Relaxed point defects in LiPb3SiSe4I3 (P63)

Each is one defect in a periodic cell, named by the atoms that it adds and removes. Nearby atoms may have rearranged, and its site needn't be the most stable one. Unless it was free, the lattice is the bulk crystal's, which may come from another functional.

As in place of one Se atom (AsI12Li4Pb12Se15Si4, charge -1), loosely relaxed in r2SCAN:
48
Lattice="11.6388 0 0 5.8194 10.0795 0 0 0 12.8148" pbc="T T T"
Pb 11.093 4.254 0.693
Pb 13.978 7.461 0.717
Pb 9.758 8.434 0.666
I 9.215 0.715 0.796
I 1.83 1.751 0.806
I 6.405 7.615 0.786
Si 5.829 3.347 1.248
Se 5.39 1.261 2.091
Se 7.836 4.023 2.124
Se 4.239 4.766 2.088
As 11.575 6.724 2.11
Li 11.634 0.002 2.321
Pb 6.363 5.989 3.735
Pb 7.802 1.551 3.762
Pb 3.324 2.54 3.775
I 11.075 2.453 4.011
I 15.615 8.376 3.999
I 8.222 9.361 3.999
Si 11.63 6.72 4.397
Se 13.236 5.308 5.29
Se 9.624 6.042 5.336
Se 12.054 8.815 5.29
Se 5.856 3.365 5.38
Li 0.004 0.002 5.549
Pb 11.133 4.134 6.982
Pb 14.095 7.553 6.984
Pb 9.664 8.475 6.971
I 9.228 0.751 7.154
I 1.869 1.728 7.176
I 6.369 7.602 7.159
Si 5.83 3.345 7.66
Se 5.407 1.254 8.493
Se 7.829 4.036 8.537
Se 4.231 4.752 8.498
Se 11.611 6.722 8.592
Li 17.451 10.078 8.764
Pb 7.843 1.561 10.182
Pb 3.335 2.496 10.198
Pb 6.328 6.009 10.15
I 11.101 2.425 10.365
I 15.638 8.395 10.352
I 8.191 9.36 10.363
Si 11.635 6.72 10.879
Se 13.226 5.283 11.665
Se 9.603 6.056 11.691
Se 12.079 8.817 11.665
Se 5.862 3.366 11.79
Li 11.633 0.002 11.935

As in place of one Se atom (AsI12Li4Pb12Se15Si4, charge +1), loosely relaxed in r2SCAN:
48
Lattice="11.6388 0 0 5.8194 10.0795 0 0 0 12.8148" pbc="T T T"
Pb 14.261 7.671 0.505
I 2.005 1.598 0.691
Pb 11.776 4.029 0.689
Pb 9.705 9.064 0.675
I 9.33 0.774 0.803
I 6.414 7.652 0.808
Si 5.815 3.353 1.229
As 11.464 6.991 1.885
Se 5.456 1.263 2.127
Se 7.829 4.02 2.086
Se 4.2 4.733 2.082
Li 5.812 10.034 2.352
Pb 7.934 1.59 3.73
Pb 6.381 5.97 3.709
Pb 3.491 2.555 3.923
I 11.112 2.388 3.971
I 15.495 8.294 4.019
I 8.156 9.366 3.984
Si 11.283 6.541 4.305
Se 11.808 8.669 5.022
Se 12.981 5.257 5.181
Se 5.96 3.364 5.37
Se 9.374 5.883 5.358
Li 17.393 10.034 5.557
Pb 13.862 7.556 6.695
Pb 9.444 8.4 6.976
Pb 10.97 3.996 7.071
I 9.238 0.748 7.17
I 1.823 1.73 7.21
I 6.314 7.624 7.169
Si 5.854 3.325 7.646
Se 5.436 1.217 8.435
Se 4.205 4.714 8.418
Se 7.835 4.043 8.543
Li 0.011 0.012 8.76
Se 11.179 6.569 8.863
Pb 3.352 2.44 10.083
Pb 6.2 5.949 10.125
Pb 7.811 1.569 10.181
I 8.244 9.223 10.347
I 15.627 8.426 10.363
I 11.095 2.529 10.467
Si 11.71 6.787 11.055
Se 13.465 5.417 11.602
Se 12.131 8.933 11.683
Se 5.828 3.328 11.77
Li 5.838 10.028 11.911
Se 10.01 6.189 12.677

As in place of one Se atom (AsI12Li4Pb12Se15Si4, charge +3), loosely relaxed in r2SCAN:
48
Lattice="11.6388 0 0 5.8194 10.0795 0 0 0 12.8148" pbc="T T T"
Pb 11.052 3.451 0.409
Pb 14.868 6.998 0.403
I 1.932 1.738 0.716
Pb 9.275 9.132 0.72
I 9.388 0.692 0.757
I 6.486 7.549 0.771
Si 5.841 3.315 1.194
As 11.722 6.767 1.643
Se 5.409 1.236 2.091
Se 7.848 3.95 2.085
Se 4.264 4.685 2.136
Li 5.826 9.991 2.324
Pb 7.844 1.495 3.771
Pb 6.427 5.868 3.787
Pb 3.45 2.448 3.913
I 11.076 2.49 3.939
I 15.579 8.373 3.931
I 8.154 9.37 3.877
Si 11.343 7.074 4.289
Se 13.067 5.644 4.722
Se 11.838 9.083 5.238
Se 5.94 3.279 5.333
Se 9.488 6.2 5.257
Li 11.568 0.013 5.532
Pb 11.238 4.259 6.517
Pb 14.044 7.802 6.654
I 1.844 1.644 7.14
I 9.234 0.739 7.156
I 6.364 7.647 7.16
Pb 9.562 8.635 7.291
Si 5.819 3.293 7.609
Se 4.165 4.703 8.324
Se 5.407 1.207 8.47
Se 7.815 4.023 8.46
Li 17.422 10.035 8.665
Se 11.427 6.964 9.067
Pb 6.19 5.957 9.961
Pb 3.3 2.531 10.066
Pb 7.766 1.677 10.165
I 11.046 2.481 10.292
I 15.454 8.349 10.338
I 8.221 9.247 10.431
Si 11.775 6.716 11.251
Se 5.773 3.372 11.741
Se 13.334 5.128 11.669
Li 17.351 9.964 11.8
Se 9.954 6.207 12.744
Se 12.281 8.533 12.717

As in place of one Se atom (AsI12Li4Pb12Se15Si4, atomic moments summing to 0.5 μB), relaxed in r2SCAN:
48
Lattice="11.6388 0 0 5.8194 10.0795 0 0 0 12.8148" pbc="T T T"
Pb 14.029 7.557 0.54
Pb 11.242 4.206 0.648
Pb 9.654 8.599 0.639
I 9.24 0.673 0.819
I 1.84 1.714 0.788
I 6.38 7.622 0.798
Si 5.835 3.338 1.238
Se 5.405 1.247 2.086
Se 7.852 4.008 2.095
Se 4.242 4.763 2.061
As 11.502 6.793 2.162
Li 5.812 10.064 2.347
Pb 6.359 5.974 3.72
Pb 7.808 1.577 3.773
Pb 3.352 2.539 3.77
I 11.08 2.443 4.017
I 15.612 8.327 4.034
I 8.223 9.36 3.999
Si 11.618 6.731 4.49
Se 13.23 5.304 5.302
Se 9.602 6.028 5.33
Se 12.059 8.832 5.315
Se 5.854 3.372 5.362
Li 5.821 10.068 5.562
Pb 11.119 4.096 6.974
Pb 14.09 7.55 6.99
Pb 9.621 8.502 6.975
I 9.253 0.727 7.194
I 1.855 1.728 7.19
I 6.385 7.604 7.192
Si 5.834 3.343 7.639
Se 5.414 1.247 8.466
Se 7.843 4.025 8.509
Se 4.239 4.747 8.486
Se 11.534 6.715 8.602
Li 0.001 0.002 8.781
Pb 6.339 5.968 10.148
Pb 7.834 1.579 10.161
Pb 3.353 2.48 10.164
I 11.084 2.427 10.411
I 15.609 8.355 10.411
I 8.199 9.337 10.367
Si 11.59 6.736 10.877
Se 13.238 5.324 11.64
Se 12.038 8.842 11.674
Se 5.857 3.348 11.778
Se 9.631 6.047 11.823
Li 5.818 10.071 11.946

As in place of one Se atom (AsI12Li4Pb12Se15Si4, charge +2, atomic moments summing to 0.5 μB), loosely relaxed in r2SCAN:
48
Lattice="11.6388 0 0 5.8194 10.0795 0 0 0 12.8148" pbc="T T T"
Se 10.064 6.307 0.288
Pb 11.286 3.602 0.427
Pb 14.363 7.65 0.378
Pb 9.61 9.245 0.513
I 9.358 0.785 0.718
I 2.006 1.726 0.684
I 6.402 7.677 0.742
Si 5.843 3.354 1.203
Se 7.877 3.995 2.037
Se 4.241 4.751 2.044
As 11.661 7.06 2.049
Se 5.483 1.265 2.098
Li 5.913 10.072 2.308
Pb 6.429 5.978 3.626
Pb 7.949 1.601 3.747
I 11.112 2.43 3.883
Pb 3.504 2.568 3.885
I 15.542 8.316 3.92
I 8.232 9.327 3.909
Si 11.365 6.618 4.484
Se 13.063 5.272 5.207
Se 11.853 8.75 5.174
Se 6.004 3.376 5.32
Se 9.423 5.93 5.431
Li 0.024 0.01 5.483
Pb 14.099 7.623 6.61
I 9.284 0.773 7.122
Pb 10.998 4.025 7.068
Pb 9.524 8.413 7.119
I 1.831 1.683 7.161
I 6.356 7.638 7.155
Si 5.881 3.319 7.593
Se 5.415 1.225 8.404
Se 4.238 4.728 8.35
Se 7.864 4.016 8.492
Li 5.807 10.041 8.642
Se 10.801 6.438 9.111
Pb 3.349 2.515 10.032
Pb 7.733 1.559 10.144
Pb 6.262 5.932 10.055
I 11.072 2.449 10.325
I 15.582 8.344 10.26
I 8.229 9.253 10.357
Si 11.607 6.776 11.182
Se 5.832 3.343 11.736
Se 13.272 5.33 11.722
Se 12.119 8.934 11.684
Li 5.795 9.928 11.829
